Relaxed structures from a DFT study of the aqueous equilibrium [Co(H2O)6]³⁺ + C5H7O2⁻ ⇌ [Co(C5H7O2)(H2O)4]²⁺ + 2 H2O; ligand, in any protonation state: acetylacetonate

They can include metastable forms and fragments. Learned potentials proposed many of the starting structures.

A dissolved species (5 C, 1 Co, 15 H and 6 O atoms, charge +2, singlet), relaxed in B3LYP-D4 in a continuum of water:
27
pbc="F F F"
Co -0.687 0.618 -0.808
C -0.962 -2.279 2.125
C -0.331 -1.27 1.213
O -1.151 -0.705 0.399
C 1.042 -1 1.276
C 1.7 -0.083 0.449
C 3.179 0.134 0.56
O 1.126 0.634 -0.453
H -0.22 -2.754 2.777
H -1.728 -1.777 2.738
H -1.475 -3.043 1.52
H 1.635 -1.545 2.006
H 3.371 1.195 0.788
H 3.65 -0.082 -0.413
H 3.624 -0.499 1.336
O -0.347 1.983 -2.173
O -2.592 0.764 -1.241
O -0.946 1.939 0.574
O -0.455 -0.719 -2.176
H 0.572 2.304 -2.135
H -0.908 2.773 -2.078
H -2.783 0.65 -2.19
H -3.115 0.081 -0.782
H -0.243 2.614 0.584
H -1.785 2.423 0.466
H 0.457 -0.738 -2.522
H -0.629 -1.617 -1.84

A dissolved species (5 C, 1 Co, 15 H and 6 O atoms, charge +2, singlet), relaxed in B3LYP-D4 in a continuum of water:
27
pbc="F F F"
Co -0.597 0.14 1.061
C 2.817 1.387 -0.905
C 1.517 0.675 -0.679
O 0.968 0.923 0.458
C 0.98 -0.175 -1.653
C -0.24 -0.848 -1.521
C -0.77 -1.712 -2.625
O -0.998 -0.793 -0.482
H 3.53 1.091 -0.119
H 3.237 1.157 -1.892
H 2.656 2.473 -0.811
H 1.535 -0.304 -2.579
H -1.764 -1.345 -2.927
H -0.901 -2.739 -2.247
H -0.097 -1.718 -3.491
O -0.268 1.014 2.786
O -1.587 1.676 0.448
O -2.267 -0.558 1.808
O 0.424 -1.377 1.675
H 0.532 1.57 2.752
H -0.991 1.607 3.059
H -2.398 1.424 -0.031
H -1.072 2.224 -0.172
H -2.174 -0.927 2.705
H -2.63 -1.278 1.26
H 0.574 -1.362 2.638
H -0.016 -2.225 1.483

A dissolved species (5 C, 1 Co, 15 H and 6 O atoms, charge +2, singlet), relaxed in B3LYP-D4 in a continuum of water:
27
pbc="F F F"
Co 1.008 -0.576 0.156
C -3.063 -0.885 0.78
C -1.757 -0.29 0.346
O -0.733 -1.032 0.581
C -1.705 0.971 -0.259
C -0.525 1.595 -0.681
C -0.554 2.952 -1.317
O 0.652 1.088 -0.567
H -3.204 -1.854 0.275
H -3.027 -1.082 1.863
H -3.905 -0.221 0.551
H -2.643 1.504 -0.408
H -0.117 2.885 -2.327
H -1.574 3.347 -1.38
H 0.078 3.64 -0.732
O 1.191 0.259 1.884
O 0.742 -1.368 -1.582
O 1.549 -2.28 0.958
O 2.888 -0.266 -0.302
H 1.678 -0.303 2.515
H 1.584 -1.535 -2.044
H 3.038 0.653 -0.589
H 0.78 -2.851 1.137
H 0.286 -2.228 -1.536
H 2.15 -2.806 0.401
H 1.675 1.104 1.843
H 3.507 -0.421 0.434

A dissolved species (5 C, 1 Co, 15 H and 6 O atoms, charge +2, singlet), relaxed in B3LYP-D4 in a continuum of water:
27
pbc="F F F"
Co -0.77 -0.689 -0.555
C 2.906 1.136 -1.019
C 1.62 0.731 -0.363
O 0.871 -0.023 -1.087
C 1.304 1.163 0.931
C 0.125 0.828 1.606
C -0.142 1.333 2.992
O -0.808 0.084 1.125
H 3.473 0.231 -1.289
H 3.511 1.773 -0.363
H 2.68 1.672 -1.955
H 2.021 1.801 1.444
H 0.683 1.953 3.362
H -0.296 0.475 3.666
H -1.076 1.918 2.989
O -0.842 -1.638 -2.267
O -2.553 -1.403 -0.165
O -1.595 0.894 -1.283
O 0.119 -2.215 0.217
H -2.638 -2.362 -0.314
H -1.67 -1.5 -2.761
H -0.244 -2.46 1.088
H -2.557 0.785 -1.403
H -0.124 -1.356 -2.863
H 0.043 -3.011 -0.341
H -1.238 1.135 -2.157
H -2.8 -1.254 0.765

A dissolved species (5 C, 1 Co, 15 H and 6 O atoms, charge +2, singlet), relaxed in B3LYP-D4 in a continuum of water:
27
pbc="F F F"
Co 0.564 -0.782 -0.663
C 1.178 2.558 1.688
C 0.438 1.452 0.998
O 1.184 0.666 0.305
C -0.951 1.326 1.125
C -1.71 0.324 0.509
C -3.196 0.254 0.699
O -1.229 -0.599 -0.248
H 1.695 3.171 0.932
H 0.503 3.188 2.279
H 1.951 2.123 2.342
H -1.474 2.053 1.743
H -3.559 1.065 1.341
H -3.689 0.306 -0.285
H -3.456 -0.719 1.146
O 0.318 0.396 -2.171
O 0.765 -1.892 0.9
O 0.046 -2.294 -1.796
O 2.429 -1.153 -1.13
H 0.192 -0.094 -3.004
H 1.082 0.983 -2.316
H 0.033 -2.529 0.999
H 1.582 -2.422 0.869
H -0.876 -2.565 -1.634
H 0.586 -3.095 -1.669
H 3.017 -0.417 -0.878
H 2.577 -1.302 -2.081

A dissolved species (5 C, 1 Co, 15 H and 6 O atoms, charge +2, singlet), relaxed in B3LYP-D4 in a continuum of water:
27
pbc="F F F"
Co -0.453 0.885 0.721
C 1.552 0.312 -2.845
C 0.904 -0.029 -1.537
O 0.439 0.984 -0.896
C 0.835 -1.354 -1.09
C 0.26 -1.745 0.124
C 0.242 -3.182 0.545
O -0.286 -0.939 0.968
H 2.361 1.039 -2.67
H 0.81 0.798 -3.498
H 1.954 -0.58 -3.341
H 1.266 -2.128 -1.722
H 0.759 -3.282 1.513
H -0.802 -3.501 0.697
H 0.722 -3.827 -0.201
O -2.101 0.581 -0.234
O -1.388 0.958 2.449
O -0.647 2.83 0.592
O 1.201 1.167 1.673
H -2.636 -0.133 0.159
H -2.68 1.365 -0.267
H -2.318 1.238 2.377
H -1.412 0.079 2.868
H -1.465 3.196 0.974
H -0.617 3.141 -0.331
H 1.788 1.787 1.202
H 1.712 0.342 1.769

A dissolved species (5 C, 1 Co, 15 H and 6 O atoms, charge +2, singlet), relaxed in B3LYP-D4 in a continuum of water:
27
pbc="F F F"
Co -1.103 -0.118 0.385
C 2.035 -2.359 -1.102
C 1.262 -1.148 -0.671
O 0.088 -1.402 -0.215
C 1.816 0.135 -0.777
C 1.161 1.308 -0.389
C 1.823 2.646 -0.529
O -0.026 1.356 0.108
H 3.027 -2.09 -1.483
H 1.466 -2.891 -1.881
H 2.137 -3.044 -0.245
H 2.821 0.223 -1.183
H 1.874 3.13 0.459
H 1.205 3.288 -1.177
H 2.831 2.555 -0.951
O -1.741 0.055 -1.431
O -2.491 1.124 1
O -0.358 -0.3 2.154
O -2.36 -1.593 0.675
H -2.833 0.929 1.891
H -0.945 -0.756 2.784
H -2.434 -0.602 -1.629
H -1.902 -2.451 0.744
H -0.148 0.563 2.557
H -2.145 2.034 1.044
H -2.142 0.926 -1.608
H -2.917 -1.519 1.47

A dissolved species (5 C, 1 Co, 15 H and 6 O atoms, charge +2, quintet), relaxed in B3LYP-D4 in a continuum of water:
27
pbc="F F F"
Co -1.216 -0.397 -0.455
C 1.956 2.664 -0.629
C 1.231 1.411 -0.265
O 0.114 1.16 -0.756
C 1.885 0.507 0.675
C 1.336 -0.751 1.17
C 2.188 -1.552 2.098
O 0.204 -1.154 0.842
H 2.174 3.238 0.287
H 1.366 3.266 -1.33
H 2.931 2.4 -1.074
H 2.873 0.796 1.038
H 1.68 -2.478 2.393
H 2.427 -0.943 2.986
H 3.149 -1.78 1.605
O -0.356 -1.393 -2.11
O -2.652 0.439 -1.755
O -2.105 0.617 1.178
O -2.448 -2.07 -0.141
H -3.146 -2.228 -0.798
H -2.99 0.315 1.441
H -3.379 0.928 -1.338
H -0.927 -1.507 -2.887
H -2.305 1.025 -2.448
H -1.577 0.618 1.993
H -2.883 -2.125 0.726
H 0.468 -1.004 -2.446

A dissolved species (5 C, 1 Co, 17 H and 7 O atoms, charge +2, quintet), relaxed in B3LYP-D4 in a continuum of water:
30
pbc="F F F"
Co -0.468 -1.346 0.043
C -1.518 1.994 -1.164
C -0.227 1.749 -0.45
O 0.12 0.621 -0.055
C 0.652 2.89 -0.238
C 1.947 2.907 0.46
C 2.523 1.681 1.104
O 2.542 3.991 0.493
H -2.179 1.123 -1.101
H -1.29 2.206 -2.223
H -2.013 2.888 -0.758
H 0.327 3.853 -0.638
H 3.472 1.936 1.593
H 2.685 0.899 0.346
H 1.815 1.266 1.837
O -1.185 -1.331 -1.95
O 0.235 -1.431 2.047
O -0.942 -3.402 0.221
O 1.44 -1.87 -0.723
O -2.333 -0.799 0.894
H -2.75 -1.479 1.447
H -2.078 -0.976 -2.088
H 1.045 -1.95 2.177
H 1.653 -2.817 -0.73
H -0.876 -3.777 1.115
H 1.632 -1.551 -1.621
H 0.422 -0.56 2.436
H -3.023 -0.511 0.275
H -1.177 -2.194 -2.394
H -0.451 -4.01 -0.355

A dissolved species (5 C, 1 Co, 15 H and 6 O atoms, charge +2, quintet), relaxed in B3LYP-D4 in a continuum of water:
27
pbc="F F F"
Co 0.701 0.879 -0.726
C -1.594 0.431 3.015
C -0.977 0.099 1.698
O -0.367 0.967 1.046
C -1.121 -1.272 1.217
C -0.556 -1.807 -0.017
C -0.844 -3.236 -0.34
O 0.142 -1.114 -0.78
H -1.414 1.48 3.277
H -1.181 -0.237 3.79
H -2.677 0.225 2.969
H -1.7 -1.958 1.838
H -0.38 -3.522 -1.291
H -0.469 -3.873 0.479
H -1.936 -3.388 -0.381
O 1.298 2.886 -0.54
O -1.065 1.548 -1.693
O 2.456 0.312 0.306
O 1.655 0.68 -2.59
H 2.094 3.155 -1.027
H 0.624 3.553 -0.748
H -0.976 1.761 -2.637
H -1.822 0.943 -1.633
H 3.298 0.459 -0.155
H 2.477 -0.614 0.6
H 2.463 0.141 -2.612
H 1.869 1.5 -3.063

A dissolved species (5 C, 1 Co, 15 H and 6 O atoms, charge +2, quintet), relaxed in B3LYP-D4 in a continuum of water:
27
pbc="F F F"
Co 0.758 0.864 -0.743
C -1.59 0.437 2.966
C -0.922 0.087 1.678
O -0.247 0.934 1.064
C -1.095 -1.274 1.182
C -0.56 -1.8 -0.07
C -0.828 -3.236 -0.38
O 0.093 -1.093 -0.86
H -2.673 0.244 2.881
H -1.406 1.486 3.228
H -1.213 -0.229 3.76
H -1.678 -1.959 1.8
H -0.435 -3.864 0.437
H -1.918 -3.402 -0.406
H -0.374 -3.52 -1.336
O 1.399 2.87 -0.627
O -0.976 1.485 -1.781
O 2.488 0.366 0.374
O 1.829 0.624 -2.536
H 0.825 3.525 -1.056
H 1.565 3.212 0.267
H -0.849 1.784 -2.697
H -1.691 0.829 -1.817
H 3.309 0.271 -0.135
H 2.415 -0.444 0.904
H 2.468 1.322 -2.753
H 1.307 0.482 -3.343

A dissolved species with 12 outer waters (5 C, 1 Co, 39 H and 18 O atoms, charge +2, quintet), relaxed in B3LYP-D4 in a continuum of water:
63
pbc="F F F"
Co 0.278 -0.571 0.039
C -2.884 -1.491 2.973
C -2.02 -1.61 1.76
O -1.172 -0.735 1.5
C -2.212 -2.775 0.91
C -1.406 -3.114 -0.255
C -1.762 -4.359 -1
O -0.452 -2.405 -0.625
H -2.635 -0.587 3.54
H -2.756 -2.388 3.601
H -3.943 -1.47 2.664
H -3.022 -3.457 1.174
H -1.057 -4.536 -1.82
H -1.77 -5.214 -0.304
H -2.787 -4.26 -1.394
O 0.921 1.212 0.953
O -1.1 0.546 -1.126
O 1.754 -1.651 1.096
O 1.652 -0.502 -1.573
H 1.809 1.595 0.728
H 0.249 1.926 0.804
H -0.622 1.002 -1.856
H -1.82 -0.012 -1.539
H 2.638 -1.26 0.932
H 1.602 -1.661 2.079
H 2.576 -0.458 -1.219
H 1.492 0.316 -2.11
O 3.911 -0.322 -0.098
H 3.874 0.655 0.035
H 4.824 -0.536 -0.34
O 2.06 3.764 -1.672
H 1.36 4.294 -1.199
H 2.538 4.391 -2.237
O 1.095 -1.65 3.708
H 1.806 -1.812 4.347
H 0.843 -0.703 3.832
O 0.058 4.999 -0.37
H -0.456 4.239 -0.003
H 0.343 5.51 0.402
O 1.147 -2.554 -3.378
H 1.713 -2.385 -4.146
H 1.369 -1.84 -2.735
O -2.085 2.21 3.085
H -2.222 2.993 3.638
H -1.243 1.811 3.407
O -2.947 -1.057 -2.156
H -3.661 -0.614 -2.639
H -2.456 -1.584 -2.84
O -1.248 2.783 0.545
H -1.652 2.608 1.432
H -1.51 2.045 -0.044
O 3.287 2.307 0.254
H 2.96 2.895 -0.476
H 3.696 2.891 0.91
O 0.383 1.019 3.661
H 0.966 1.592 4.181
H 0.687 1.113 2.726
O -1.528 -2.492 -3.982
H -0.557 -2.491 -3.784
H -1.603 -2.112 -4.87
O 0.751 1.69 -2.832
H 1.22 2.497 -2.496
H 0.726 1.767 -3.798
